Relaxed point defects in La3Mg2Sb3O14 (R-3m)

Each is one defect in a periodic cell, named by the atoms that it adds and removes. Nearby atoms may have rearranged, and its site needn't be the most stable one. Unless it was free, the lattice is the bulk crystal's, which may come from another functional.

La in place of one Sb atom (La13Mg8O56Sb11, charge -2), loosely relaxed in r2SCAN:
88
Lattice="0 8.657 5.9152 7.4972 -4.3285 5.9152 7.4972 4.3285 -5.9152" pbc="T T T"
O 7.444 4.213 -3.879
La 5.62 5.355 -2.967
Mg 7.483 8.65 -2.947
O 5.276 3.005 -1.851
O 9.709 3.091 -1.891
O 7.447 6.777 -1.91
O 7.567 3.011 -0.556
O 5.908 5.201 -0.336
O 9.096 5.294 -0.299
La 3.75 0.381 -0.128
Sb 11.24 0.034 -0.026
Sb 9.403 3.297 0.005
Sb 13.087 3.291 0.003
Mg 11.281 6.113 -0.003
Sb 7.468 6.482 0.003
Sb 5.711 3.224 0.05
O 5.937 7.788 0.322
O 7.476 10.438 0.328
O 1.639 1.286 0.425
O 5.864 1.288 0.423
O 9.807 1.373 0.402
O 12.679 1.369 0.4
O 11.246 3.997 0.385
O 8.823 7.894 0.435
O 3.748 3.174 0.558
O 11.245 -0.337 1.894
O 9.098 3.405 1.923
O 13.393 3.403 1.92
O 7.503 6.142 1.907
O 3.759 6.374 1.872
O 9.649 9.945 1.908
O 5.403 9.96 1.889
O 7.557 -0.114 2.039
O 1.55 3.476 1.956
O 5.947 3.479 1.954
O 11.247 6.482 1.952
O 3.75 -0.097 2.126
Mg 3.749 -2.073 2.94
La 5.624 1.065 2.947
La 1.909 7.509 2.924
La 5.598 7.511 2.94
La 9.371 7.609 2.934
La 7.498 -2.21 3.024
La 9.376 1.025 2.962
La 1.882 1.068 2.952
La 3.749 4.274 2.975
Mg 7.51 4.322 2.969
La 11.245 4.335 2.972
La 7.503 10.77 3.025
O 3.751 8.78 3.541
O 11.253 2.194 3.937
O 5.286 -1.241 4.023
O 3.755 2.162 3.989
O 7.546 2.452 4.005
O 1.583 5.173 3.987
O 5.914 5.174 3.989
O 13.383 5.249 3.988
O 9.109 5.251 3.987
O 7.502 8.595 3.965
O 11.243 9.021 3.973
O 9.719 -1.324 4.067
O 7.424 -1.337 5.363
O 3.746 4.838 5.533
O 2.115 7.323 5.488
O 5.386 7.322 5.495
O 9.811 7.344 5.493
O 12.666 7.342 5.489
O 9.065 0.862 5.574
O 5.896 0.961 5.615
O 11.246 4.733 5.588
Sb 7.525 2.156 5.918
Mg 11.325 2.563 5.893
Sb 1.865 5.436 5.894
Sb 5.629 5.431 5.897
Sb 9.358 5.44 5.907
Sb 13.132 5.445 5.906
Sb 9.28 -1.108 5.967
Mg 0.352 8.348 5.952
Mg 7.156 8.345 5.956
O 9.036 3.468 6.248
O 6.143 3.55 6.341
O 7.516 6.099 6.25
O 7.485 1.814 7.822
O 5.346 5.61 7.827
O 9.597 5.635 7.804
Mg 11.247 6.451 8.772
La 5.622 3.276 8.854
O 7.498 4.266 9.876

La in place of one Sb atom (La13Mg8O56Sb11, charge -1, atomic moments summing to 0.9 μB), loosely relaxed in r2SCAN:
88
Lattice="0 8.657 5.9152 7.4972 -4.3285 5.9152 7.4972 4.3285 -5.9152" pbc="T T T"
O 7.441 4.226 -3.878
La 9.308 5.446 -2.951
La 7.502 2.121 -2.897
O 5.288 3.035 -1.865
O 9.725 3.124 -1.919
O 7.437 6.781 -1.909
O 7.571 2.993 -0.563
O 5.902 5.204 -0.325
O 9.081 5.295 -0.312
La 3.751 0.313 -0.08
Sb 11.24 0.034 -0.025
Sb 5.71 3.222 0.039
Sb 9.408 3.302 -0.01
Mg 11.279 6.125 -0.019
Sb 7.461 6.48 0.007
O 5.937 7.783 0.333
O 1.656 1.281 0.424
O 5.847 1.285 0.422
O 9.805 1.377 0.379
O 12.675 1.376 0.379
O 11.246 4.008 0.368
O 8.825 7.879 0.436
O 7.469 10.427 0.351
O 3.747 3.173 0.55
O 11.244 -0.313 1.897
O 9.105 3.41 1.909
O 13.387 3.41 1.906
O 1.542 3.471 1.949
O 5.953 3.475 1.947
O 7.499 6.144 1.916
O 3.759 6.436 1.914
O 11.25 6.481 1.941
O 5.368 9.919 1.909
O 9.652 9.936 1.904
O 7.561 -0.102 2.04
O 3.75 -0.149 2.095
La 13.106 1.044 2.945
La 1.848 7.482 2.929
La 5.656 7.481 2.946
La 9.385 7.592 2.934
Mg 3.748 -2.149 2.954
La 9.391 1.047 2.962
La 5.691 1.116 2.957
La 3.748 4.282 2.966
Mg 7.526 4.32 2.966
La 11.245 4.337 2.965
Mg 14.964 4.321 2.965
O 3.751 8.901 3.639
O 11.257 2.201 3.946
O 5.268 -1.206 3.993
O 3.753 2.144 3.954
O 7.553 2.455 4.005
O 1.575 5.163 3.984
O 5.921 5.164 3.986
O 9.111 5.251 3.994
O 13.381 5.251 3.996
O 7.509 8.595 3.962
O 11.242 8.998 3.971
O 9.706 -1.296 4.052
O 7.417 -1.361 5.356
O 3.746 4.833 5.521
O 2.103 7.303 5.467
O 5.401 7.303 5.474
O 9.809 7.341 5.513
O 12.672 7.342 5.511
O 9.064 0.86 5.579
O 5.911 0.962 5.601
O 11.247 4.729 5.583
Sb 5.584 -1.031 5.902
Sb 7.532 2.153 5.922
Mg 11.334 2.57 5.904
Sb 1.858 5.414 5.894
Sb 5.636 5.41 5.897
Sb 9.368 5.431 5.914
Sb 13.123 5.439 5.914
Sb 9.278 -1.111 5.956
Mg 0.33 8.354 5.952
Mg 7.181 8.351 5.956
O 6.14 3.535 6.34
O 9.036 3.462 6.257
O 7.524 6.088 6.271
O 7.488 1.817 7.831
O 5.342 5.603 7.822
O 9.634 5.592 7.823
Mg 11.246 6.526 8.795
La 5.614 3.266 8.855
La 7.497 6.446 8.931
O 7.494 4.264 9.874

Mg in place of one O atom (La12Mg9O55Sb12, charge +2), loosely relaxed in r2SCAN:
88
Lattice="0 8.657 5.9152 7.4972 -4.3285 5.9152 7.4972 4.3285 -5.9152" pbc="T T T"
O 7.444 4.365 -4.017
O 7.533 6.827 -1.983
O 5.38 2.842 -1.936
O 9.655 3.069 -1.949
Mg 5.818 0.95 -1.283
O 6.136 5.152 -0.52
O 7.435 2.597 -0.415
O 9.062 5.175 -0.41
Mg 14.584 0.104 -0.068
Sb 7.579 6.497 -0.075
Sb 9.324 3.202 -0.031
Sb 5.597 3.365 0.015
Mg 11.134 6.026 -0.045
Sb 5.593 9.757 0.14
O 9.7 1.227 0.281
O 2.228 1.339 0.301
O 12.745 1.352 0.331
O 11.207 3.865 0.331
O 3.732 3.983 0.278
O 9.079 7.772 0.307
O 5.063 1.422 0.428
O 6.151 7.763 0.388
O 7.591 10.341 0.383
O 7.585 6.087 1.839
O 3.675 -0.338 1.901
O 11.264 -0.32 1.877
O 7.524 -0.018 1.892
O 1.607 3.429 1.892
O 9.076 3.36 1.88
O 13.373 3.423 1.921
O 5.879 3.487 1.915
O 11.221 6.434 1.92
O 3.674 6.476 1.924
O 9.759 9.882 1.851
La 5.667 7.267 2.724
La 9.41 7.546 2.843
La 7.788 10.918 2.757
La 1.848 1.147 2.88
La 5.627 1.076 2.886
La 9.327 1.103 2.927
Mg 7.529 4.293 2.938
La 7.458 -2.149 2.952
Mg 11.074 -2.062 2.974
La 13.099 1.115 2.959
La 3.7 4.292 2.987
La 11.267 4.315 3.016
Mg 14.947 4.362 2.98
O 3.738 2.107 3.908
O 11.193 2.123 3.929
O 1.578 5.236 3.946
O 7.393 8.721 3.945
O 11.221 8.99 3.943
O 5.344 -1.193 3.986
O 9.596 -1.192 3.975
O 7.449 2.461 3.974
O 5.961 5.278 3.965
O 9.08 5.259 3.962
O 3.961 9.079 3.967
O 13.343 5.28 4.1
O 3.797 4.947 5.42
O 2.271 7.35 5.426
O 7.473 -1.656 5.539
O 11.163 4.577 5.53
O 9.829 7.314 5.504
O 5.25 7.472 5.491
O 12.852 7.518 5.499
O 5.879 0.933 5.583
O 8.954 0.907 5.551
Sb 1.911 5.392 5.848
Sb 5.608 -1.035 5.91
Sb 9.353 -1.038 5.894
Sb 7.419 2.186 5.902
Mg 10.785 2.286 5.876
Sb 9.382 5.359 5.88
Sb 5.651 5.509 5.882
Mg 8.06 8.306 5.926
Sb 3.636 8.637 5.919
Sb 11.293 8.675 5.861
O 7.552 6.178 6.199
O 8.956 3.433 6.253
O 6.105 3.609 6.303
O 7.451 1.844 7.823
O 9.652 5.56 7.808
O 5.369 5.654 7.792
La 5.603 3.239 8.818
Mg 3.797 6.498 8.847
La 9.311 3.235 8.87
O 7.46 4.362 9.813

Mg in place of one O atom (La12Mg9O55Sb12, charge +4), loosely relaxed in r2SCAN:
88
Lattice="0 8.657 5.9152 7.4972 -4.3285 5.9152 7.4972 4.3285 -5.9152" pbc="T T T"
O 7.387 4.492 -4.108
La 9.519 5.281 -2.773
La 5.44 5.267 -2.63
O 7.442 6.794 -2.001
O 5.339 2.978 -1.868
O 9.63 3.011 -1.911
O 8.877 5.108 -0.434
O 7.529 2.457 -0.324
O 6.09 5.076 -0.343
Mg 7.597 12.357 -0.054
Sb 3.669 0.008 0.007
Sb 5.678 3.167 0.04
Sb 9.353 3.229 0.003
Sb 7.489 6.473 -0.038
Sb 9.383 9.685 0.012
O 11.188 4.048 0.308
O 9.014 7.742 0.288
O 6.025 7.778 0.328
O 7.483 10.338 0.33
O 5.249 1.23 0.358
O 2.208 1.376 0.37
O 3.801 3.81 0.411
O 10.171 1.459 0.489
O 13.238 2.885 1.662
O 1.417 3.363 1.822
O 11.354 -0.352 1.88
O 3.711 -0.321 1.923
O 7.441 -0.025 1.931
O 5.918 3.364 1.943
O 9.066 3.414 1.902
O 7.493 6.176 1.889
O 3.664 6.508 1.923
O 9.607 9.848 1.932
O 5.33 9.874 1.889
O 11.229 6.538 1.977
La 5.641 1.144 2.905
La 9.309 1.11 2.868
Mg 7.474 4.345 2.948
La 11.164 4.349 2.922
La 3.753 4.36 2.908
La 5.574 7.535 2.876
La 9.295 7.536 2.925
Mg 3.744 10.751 2.942
Mg 11.206 10.769 2.919
La 7.456 10.775 2.989
Mg 0.08 4.441 3.09
O 9.677 -1.19 3.931
O 3.757 2.208 3.947
O 7.404 8.655 3.922
O 5.25 -1.296 3.965
O 11.141 2.207 3.963
O 7.514 2.479 3.992
O 9.074 5.224 3.988
O 13.366 5.219 3.959
O 1.644 5.276 4.002
O 5.847 5.254 3.979
O 3.682 8.961 4.008
O 11.303 8.995 4.054
O 7.424 -1.502 5.483
O 5.933 1.014 5.533
O 11.203 4.758 5.545
O 9.684 7.335 5.507
O 9.07 0.944 5.559
O 3.748 4.71 5.589
O 2.162 7.351 5.626
O 5.19 7.363 5.558
O 12.79 7.367 5.562
Sb 9.474 -0.988 5.829
Sb 5.503 -0.816 5.77
Sb 7.508 2.204 5.908
Mg 10.824 2.417 5.902
Mg 3.864 2.527 5.923
Sb 5.606 5.425 5.904
Sb 9.317 5.413 5.903
Sb 13.088 5.35 5.89
Mg 7 8.543 5.887
Sb 11.157 8.485 5.895
O 6.003 3.486 6.265
O 8.993 3.475 6.283
O 7.462 6.072 6.251
Mg 7.511 -2.287 7.275
O 7.466 1.807 7.806
O 5.329 5.575 7.825
O 9.619 5.595 7.81
La 5.612 3.258 8.846
La 9.361 3.271 8.886
La 7.491 6.467 8.86
O 7.481 4.301 9.898

Mg in place of one O atom (La12Mg9O55Sb12, charge -2), loosely relaxed in r2SCAN:
88
Lattice="0 8.657 5.9152 7.4972 -4.3285 5.9152 7.4972 4.3285 -5.9152" pbc="T T T"
La 7.499 2.181 -2.982
Mg 7.498 8.614 -2.952
Mg 3.779 2.2 -2.933
Mg 11.217 2.197 -2.931
La 5.485 5.46 -2.714
La 9.507 5.456 -2.72
O 5.429 3.02 -1.882
O 9.57 3.018 -1.882
O 7.496 6.807 -1.854
Mg 7.509 11.888 -0.354
O 7.499 2.438 -0.29
O 6.104 5.09 -0.342
O 8.883 5.087 -0.348
Sb 5.668 3.185 0.041
Sb 9.329 3.187 0.041
Sb 1.954 3.296 0.002
Sb 13.037 3.304 0.004
Sb 5.599 9.622 -0.041
Sb 9.4 9.613 -0.04
Sb 7.497 6.47 0.057
O 2.124 1.34 0.371
O 5.171 1.331 0.434
O 9.838 1.338 0.44
O 12.865 1.345 0.372
O 3.799 3.904 0.362
O 11.194 3.91 0.364
O 5.951 7.717 0.4
O 9.05 7.708 0.401
O 7.501 10.051 0.452
O 1.578 3.377 1.91
O 13.417 3.378 1.912
O 5.314 9.948 1.862
O 9.682 9.945 1.863
O 7.495 -0.017 1.957
O 5.93 3.409 1.95
O 9.063 3.412 1.951
O 7.495 6.178 1.965
O 3.705 6.513 1.967
O 11.287 6.521 1.97
O 3.707 -0.087 2.321
O 11.291 -0.087 2.324
La 5.629 1.078 2.939
La 9.365 1.077 2.932
La 3.779 4.372 2.942
La 11.214 4.375 2.943
La 7.497 -2.136 2.972
Mg 7.496 4.327 2.974
La 5.606 7.607 2.986
La 9.386 7.61 2.994
O 7.491 8.8 3.78
O 3.76 8.932 3.929
O 11.238 8.931 3.934
O 5.357 -1.263 4.017
O 9.634 -1.263 4.014
O 3.819 2.271 4.036
O 11.17 2.272 4.04
O 1.616 5.035 3.966
O 13.383 5.049 3.964
O 5.909 5.195 3.988
O 9.081 5.197 3.986
O 7.498 2.494 4.05
O 1.89 7.181 5.336
O 13.123 7.194 5.345
O 7.495 -1.46 5.537
O 3.798 4.88 5.492
O 11.199 4.92 5.475
O 5.841 7.372 5.49
O 9.139 7.377 5.489
O 5.937 0.924 5.616
O 9.059 0.92 5.617
Mg 7.485 8.616 5.838
Sb 7.497 2.199 5.95
Sb 5.673 5.463 5.904
Sb 9.322 5.468 5.902
Mg 10.787 2.233 5.955
Mg 4.185 2.278 5.954
Sb 3.707 8.566 5.989
Sb 11.293 8.566 5.992
O 5.898 3.429 6.243
O 9.102 3.429 6.238
Mg 7.489 -3.094 6.588
O 7.498 5.49 6.602
O 5.265 5.658 7.803
O 9.73 5.659 7.801
O 7.5 1.888 7.854
La 5.582 3.35 8.866
La 9.417 3.355 8.859
O 7.502 4.39 9.871

Mg in place of one O atom (La12Mg9O55Sb12, charge -4), loosely relaxed in r2SCAN:
88
Lattice="0 8.657 5.9152 7.4972 -4.3285 5.9152 7.4972 4.3285 -5.9152" pbc="T T T"
O 7.424 4.524 -3.833
Mg 11.235 2.175 -2.893
La 5.549 5.371 -2.864
La 9.332 5.484 -2.847
O 5.439 3.003 -2.202
O 9.557 3.041 -1.904
O 7.47 6.915 -1.847
Mg 5.809 1.267 -1.243
O 6.385 4.91 -0.581
O 7.382 2.367 -0.297
O 9.006 5.17 -0.32
Sb 5.764 9.604 -0.142
Sb 1.954 3.119 -0.044
Sb 9.193 3.125 -0.011
Sb 13.102 3.179 0.011
Sb 7.457 6.438 0.03
Sb 5.301 3.452 0.147
Sb 3.782 0.103 0.203
O 1.904 0.773 0.289
O 12.797 1.198 0.291
O 7.946 11.069 0.315
O 9.69 1.184 0.351
O 11.174 3.573 0.41
O 5.715 7.294 0.408
O 3.907 4.817 0.504
O 8.603 8.039 0.541
O 11.233 -0.312 1.887
O 7.408 0.002 1.936
O 8.961 3.341 1.904
O 13.415 3.308 1.9
O 11.151 6.6 1.856
O 5.55 9.77 1.898
O 9.759 9.878 1.939
O 1.61 3.362 2.038
O 7.554 6.092 1.953
O 5.788 3.435 2.093
O 3.658 -0.308 2.185
O 3.596 6.715 2.188
La 7.58 10.961 2.67
La 11.2 4.341 2.811
Mg 14.954 4.344 2.935
La 3.62 4.43 2.926
La 5.617 7.514 2.854
La 9.342 7.605 2.911
La 7.495 -2.144 2.967
La 9.333 1.034 2.986
La 5.583 1.109 3.01
Mg 7.451 4.29 2.989
La 13.094 7.546 2.984
La 1.916 7.723 3.223
O 13.155 5.317 3.557
O 9.513 -1.247 3.701
O 11.155 2.225 3.916
O 5.361 -1.242 4.01
O 3.777 2.231 3.968
O 7.426 2.493 4.033
O 9.089 5.234 3.977
O 5.859 5.262 4.019
O 7.404 8.769 4.001
O 11.192 8.977 3.988
O 4.024 9.125 3.976
O 1.545 5.287 4.051
O 8.718 0.688 5.426
O 3.032 7.064 5.384
O 11.278 4.66 5.527
O 12.591 7.25 5.494
O 7.474 -1.804 5.569
O 3.758 4.568 5.63
O 9.677 7.309 5.567
O 5.853 0.901 5.652
O 5.649 7.442 5.654
Sb 7.512 2.123 5.943
Mg 4.193 2.486 5.88
Sb 9.44 5.295 5.889
Sb 1.946 5.493 5.936
Sb 5.628 5.478 5.922
Mg 7.782 8.228 5.939
Sb 11.239 8.622 5.897
Mg 7.469 -4.094 5.977
Mg 11.213 2.442 5.99
O 9.091 3.347 6.193
O 6.031 3.479 6.291
O 7.58 5.894 6.335
O 9.741 5.474 7.791
O 5.302 5.606 7.825
O 7.594 1.887 7.856
Mg 11.269 6.507 8.731
O 7.39 4.387 9.869

Mg in place of one O atom (La12Mg9O55Sb12, charge +3, atomic moments summing to 0.7 μB), loosely relaxed in r2SCAN:
88
Lattice="0 8.657 5.9152 7.4972 -4.3285 5.9152 7.4972 4.3285 -5.9152" pbc="T T T"
O 7.394 4.512 -4.097
Mg 7.516 8.743 -2.861
La 9.52 5.28 -2.773
La 5.453 5.31 -2.617
O 7.468 6.79 -1.97
O 5.328 3.003 -1.869
O 9.627 3.02 -1.91
O 8.878 5.108 -0.423
O 7.501 2.493 -0.347
O 6.076 5.095 -0.322
Sb 12.956 3.308 -0.13
Mg 7.574 12.382 -0.06
Sb 5.661 3.174 0.044
Sb 9.33 3.224 0.011
Sb 7.5 6.477 -0.018
Sb 9.376 9.688 0.002
O 11.162 3.995 0.336
O 9.021 7.748 0.313
O 6.057 7.805 0.348
O 7.484 10.353 0.339
O 5.254 1.226 0.354
O 2.236 1.363 0.365
O 9.959 1.386 0.447
O 3.789 3.801 0.413
O 13.364 3.101 1.822
O 1.449 3.35 1.835
O 3.694 -0.335 1.903
O 11.363 -0.286 1.89
O 7.441 -0.029 1.922
O 5.906 3.364 1.948
O 9.045 3.411 1.915
O 7.5 6.18 1.906
O 3.66 6.508 1.914
O 5.327 9.893 1.896
O 9.608 9.866 1.921
O 11.227 6.537 1.974
La 5.644 1.107 2.943
La 9.3 1.101 2.863
La 3.734 4.35 2.902
La 11.185 4.352 2.906
La 5.574 7.539 2.869
Mg 3.744 10.775 2.934
Mg 7.475 4.335 2.953
La 9.323 7.552 2.958
La 7.454 10.795 2.988
O 5.284 -1.216 3.87
O 9.691 -1.183 3.919
O 7.405 8.664 3.923
O 3.756 2.205 3.958
O 11.127 2.212 3.96
O 7.488 2.451 4
O 5.851 5.248 3.966
O 9.082 5.231 3.988
O 13.35 5.235 3.973
O 1.611 5.256 3.996
O 3.692 8.96 3.993
O 11.299 9.016 4.004
O 7.483 -1.577 5.483
O 9.832 7.314 5.493
O 5.193 7.355 5.545
O 5.954 0.864 5.56
O 9.07 0.933 5.575
O 3.745 4.726 5.568
O 11.21 4.708 5.571
O 2.16 7.351 5.596
O 12.824 7.384 5.563
Sb 9.463 -1.012 5.823
Sb 7.469 2.142 5.912
Mg 10.78 2.435 5.896
Mg 3.893 2.502 5.927
Sb 5.616 5.413 5.887
Sb 9.341 5.425 5.9
Sb 13.084 5.369 5.898
Mg 7 8.55 5.888
Sb 11.233 8.596 5.888
Sb 3.675 8.661 5.907
O 5.963 3.445 6.234
O 7.475 6.094 6.22
O 8.946 3.477 6.27
Mg 7.503 -2.259 7.305
O 7.462 1.821 7.822
O 5.35 5.555 7.803
O 9.617 5.59 7.812
La 5.604 3.255 8.849
Mg 3.725 6.458 8.813
La 9.347 3.264 8.875
La 7.485 6.483 8.86
O 7.481 4.301 9.879

Mg in place of one La atom (La11Mg9O56Sb12, charge -1), loosely relaxed in r2SCAN:
88
Lattice="0 8.657 5.9152 7.4972 -4.3285 5.9152 7.4972 4.3285 -5.9152" pbc="T T T"
O 7.421 4.321 -3.947
O 5.314 3.081 -1.927
O 9.627 3.108 -1.914
O 7.518 6.827 -1.921
O 7.48 2.593 -0.406
O 6.114 5.128 -0.436
O 9.068 5.242 -0.324
Sb 3.736 0.008 -0.004
Sb 11.243 0.005 -0.003
Sb 5.608 3.235 -0.011
Sb 9.334 3.257 0.01
Mg 11.252 5.918 0.017
Sb 7.492 6.494 -0.006
O 9.725 1.286 0.316
O 12.78 1.277 0.325
O 11.236 3.828 0.327
O 5.925 7.758 0.323
O 7.48 10.421 0.329
O 2.299 1.341 0.395
O 5.191 1.322 0.391
O 3.75 3.874 0.373
O 8.87 7.861 0.435
O 3.738 -0.339 1.912
O 11.246 -0.27 1.92
O 1.59 3.43 1.907
O 5.889 3.419 1.908
O 8.981 3.371 1.884
O 13.373 3.439 1.92
O 7.457 6.159 1.905
O 5.366 9.886 1.915
O 9.645 9.912 1.923
O 7.593 0.036 1.978
O 11.306 6.172 2.027
O 3.746 6.554 1.969
La 1.855 1.079 2.897
La 5.642 1.083 2.897
Mg 11.721 4.324 2.946
La 9.423 7.403 2.902
La 13.072 7.516 2.884
Mg 11.235 -2.152 2.958
La 7.505 -2.145 2.975
La 13.087 1.137 3.016
La 9.416 1.251 3.011
Mg 0.011 4.33 2.954
La 3.748 4.32 2.958
Mg 7.489 4.33 2.957
La 1.858 7.582 3.002
La 5.641 7.574 3.012
La 7.506 10.801 2.972
Mg 11.233 10.818 2.952
O 3.746 2.095 3.943
O 11.31 2.48 3.878
O 7.597 8.611 3.943
O 5.35 -1.229 3.997
O 9.663 -1.234 3.989
O 7.456 2.499 4.007
O 1.586 5.24 4.006
O 5.885 5.242 4.007
O 13.364 5.209 3.99
O 8.977 5.293 4.033
O 11.239 8.936 3.989
O 3.739 9.003 3.993
O 7.498 -1.672 5.541
O 8.915 0.839 5.493
O 3.739 4.8 5.543
O 2.277 7.346 5.521
O 5.179 7.337 5.513
O 5.923 0.9 5.589
O 11.227 4.817 5.599
O 9.728 7.376 5.598
O 12.754 7.364 5.577
Sb 5.633 -1.081 5.918
Sb 9.386 -1.07 5.903
Sb 7.49 2.166 5.918
Mg 11.229 2.724 5.891
Sb 1.879 5.426 5.924
Sb 5.604 5.431 5.927
Sb 9.331 5.41 5.908
Sb 13.118 5.398 5.906
Mg 14.59 8.511 5.919
Mg 7.94 8.637 5.919
O 9.051 3.432 6.245
O 6.107 3.534 6.342
O 7.476 6.083 6.318
O 7.508 1.832 7.832
O 5.315 5.576 7.844
O 9.621 5.56 7.833
O 7.414 4.303 9.866

Mg in place of one Sb atom (La12Mg9O56Sb11, charge -3), loosely relaxed in r2SCAN:
88
Lattice="0 8.657 5.9152 7.4972 -4.3285 5.9152 7.4972 4.3285 -5.9152" pbc="T T T"
O 7.55 4.309 -3.977
O 9.65 3.035 -1.908
O 5.355 3.108 -1.935
O 7.459 6.823 -1.915
O 7.518 2.666 -0.393
O 8.921 5.149 -0.417
O 5.948 5.207 -0.339
Mg 0.604 0.006 -0.001
Mg 3.75 0.001 -0.001
Mg 6.894 0.007 -0.001
Sb 1.858 3.207 0
Sb 5.638 3.209 0
Sb 9.383 3.247 -0.003
Sb 13.11 3.247 -0.002
Mg 3.73 6.045 -0.049
Sb 7.498 6.493 -0.002
O 2.179 1.317 0.328
O 5.319 1.319 0.329
O 3.748 3.893 0.325
O 9.058 7.774 0.33
O 9.812 1.336 0.417
O 12.677 1.337 0.418
O 11.246 3.867 0.392
O 6.074 7.831 0.414
O 7.475 10.312 0.392
O 11.244 -0.356 1.911
O 7.442 -0.02 1.939
O 1.609 3.431 1.923
O 5.889 3.432 1.923
O 9.087 3.419 1.917
O 13.405 3.42 1.917
O 7.539 6.161 1.912
O 3.747 6.423 1.896
O 5.343 9.947 1.904
O 9.638 9.875 1.93
O 11.245 6.547 2.003
O 3.749 -0.191 2.073
Mg 3.748 -2.101 2.936
La 1.968 1.038 2.923
La 5.527 1.038 2.925
La 9.341 1.063 2.9
La 13.151 1.064 2.9
Mg 0.012 4.327 2.956
La 3.747 4.331 2.953
Mg 7.486 4.328 2.956
La 11.247 4.33 2.953
La 1.966 7.618 2.992
La 5.529 7.619 2.988
La 9.339 7.592 3.012
La 13.153 7.591 3.013
Mg 3.748 10.756 2.976
La 7.497 10.821 2.954
O 3.749 8.846 3.844
O 11.245 2.114 3.904
O 5.343 -1.295 4.008
O 9.638 -1.22 3.981
O 3.747 2.24 4.018
O 7.537 2.495 4
O 1.607 5.226 3.989
O 5.889 5.228 3.988
O 9.089 5.234 3.995
O 13.402 5.234 3.994
O 7.444 8.676 3.974
O 11.246 9.01 4.002
O 7.477 -1.664 5.522
O 6.078 0.818 5.495
O 11.247 4.77 5.527
O 9.817 7.312 5.494
O 12.672 7.311 5.493
O 9.053 0.88 5.578
O 3.748 4.771 5.584
O 2.174 7.341 5.586
O 5.325 7.342 5.586
Sb 7.496 2.162 5.914
Sb 9.385 5.402 5.915
Sb 13.108 5.402 5.914
Sb 1.857 5.451 5.911
Sb 5.64 5.45 5.911
Sb 11.246 8.655 5.915
Mg 3.737 2.644 5.96
O 5.941 3.447 6.246
O 8.926 3.499 6.325
O 7.52 5.981 6.307
O 7.455 1.833 7.827
O 5.356 5.545 7.846
O 9.651 5.618 7.82
La 7.496 6.49 8.873
O 7.55 4.347 9.89

Mg in place of one Sb atom (La12Mg9O56Sb11, charge -2, atomic moments summing to 0.9 μB), loosely relaxed in r2SCAN:
88
Lattice="0 8.657 5.9152 7.4972 -4.3285 5.9152 7.4972 4.3285 -5.9152" pbc="T T T"
O 7.556 4.317 -3.973
La 7.496 2.169 -2.961
O 5.352 3.103 -1.929
O 9.663 3.052 -1.918
O 7.464 6.821 -1.915
O 7.516 2.652 -0.394
O 8.914 5.147 -0.414
O 5.945 5.207 -0.336
Mg 3.73 6.034 -0.055
Mg 0.595 0.005 -0.002
Mg 6.9 0.008 -0.004
Sb 1.859 3.208 0.003
Sb 5.637 3.212 0.002
Sb 9.385 3.247 -0.004
Sb 13.105 3.248 -0.004
Sb 7.498 6.492 -0.001
O 2.199 1.309 0.342
O 5.295 1.312 0.337
O 3.748 3.891 0.332
O 9.056 7.774 0.329
O 9.813 1.337 0.406
O 12.677 1.338 0.406
O 11.246 3.873 0.387
O 6.083 7.837 0.413
O 7.477 10.327 0.393
O 11.245 -0.342 1.914
O 7.435 -0.013 1.941
O 1.602 3.427 1.925
O 5.894 3.426 1.925
O 9.088 3.417 1.914
O 13.404 3.419 1.914
O 7.533 6.164 1.913
O 3.747 6.422 1.893
O 5.333 9.932 1.914
O 9.641 9.879 1.927
O 11.244 6.548 2.004
O 3.749 -0.203 2.087
Mg 3.746 -2.152 2.943
La 9.343 1.066 2.894
La 13.149 1.068 2.896
La 5.57 7.577 2.95
La 7.497 -2.162 2.954
La 1.918 1.077 2.963
La 5.577 1.079 2.96
La 3.748 4.332 2.956
Mg 7.497 4.328 2.956
La 11.246 4.333 2.955
La 1.927 7.577 2.958
La 9.347 7.583 3.021
La 13.142 7.584 3.017
Mg 3.751 10.803 2.969
O 3.749 8.858 3.827
O 11.244 2.11 3.902
O 5.329 -1.274 3.995
O 9.641 -1.228 3.987
O 3.747 2.235 4.016
O 7.532 2.492 3.999
O 1.601 5.23 3.988
O 5.895 5.23 3.986
O 9.088 5.235 4
O 13.404 5.238 3.998
O 7.438 8.671 3.966
O 11.246 8.997 4
O 7.476 -1.678 5.519
O 6.085 0.816 5.498
O 11.247 4.774 5.527
O 9.816 7.314 5.508
O 12.678 7.316 5.506
O 9.053 0.879 5.58
O 3.749 4.769 5.58
O 2.197 7.346 5.579
O 5.303 7.348 5.574
Sb 7.497 2.164 5.914
Sb 1.859 5.446 5.91
Sb 5.639 5.447 5.909
Sb 9.389 5.404 5.917
Sb 13.106 5.407 5.916
Mg 3.749 8.656 5.911
Sb 11.246 8.655 5.914
Mg 3.738 2.637 5.964
O 5.942 3.447 6.246
O 8.92 3.503 6.325
O 7.52 5.993 6.312
O 7.461 1.836 7.828
O 5.352 5.553 7.841
O 9.664 5.6 7.833
Mg 7.497 0 8.871
O 7.556 4.342 9.881
